Relaxed structures: Fm-3m NaBr(100) on P-4m2 AlInAs2(001) [zincblende (100)]

2 cells of NaBr(100) on 2 of AlInAs2(001), with [010] along [110]; the film is strained by −0.6% and −0.6% in the plane and +0.5% along its normal. The learned potential PET-MAD placed the film on the substrate, for up to three pairs of terminations. DFT then relaxed up to 6 Å on each side of the interface, with the rest of the substrate held and the rest of the film rigid, and the same atoms of each slab alone.

The strained slab of Fm-3m NaBr(100) alone (14 Br and 14 Na atoms), relaxed in r2SCAN+rVV10:
28
Lattice="4.1398 4.1398 0 -4.1398 4.1398 0 0 0 32" pbc="T T F"
Br -0.011 2.072 7.065
Br -0.01 6.219 7.067
Na -2.081 4.146 7.2
Na 2.063 4.146 7.201
Na -0.015 2.074 10.052
Br -2.082 4.145 10.1
Br 2.05 4.144 10.101
Na -0.014 6.216 10.053
Br -0.015 2.08 13.039
Na -2.085 4.15 13.039
Na 2.055 4.15 13.039
Br -0.015 6.22 13.039
Na -0.015 2.08 15.997
Br -2.085 4.15 15.997
Br 2.055 4.15 15.997
Na -0.015 6.22 15.997
Br -0.015 2.08 18.956
Na -2.085 4.15 18.956
Na 2.055 4.15 18.956
Br -0.015 6.22 18.956
Na -0.007 2.082 21.934
Br -2.085 4.147 21.896
Br 2.055 4.147 21.896
Na -0.007 6.221 21.934
Na -2.082 4.146 24.802
Na 2.058 4.146 24.802
Br -0.014 2.074 24.935
Br -0.013 6.214 24.935
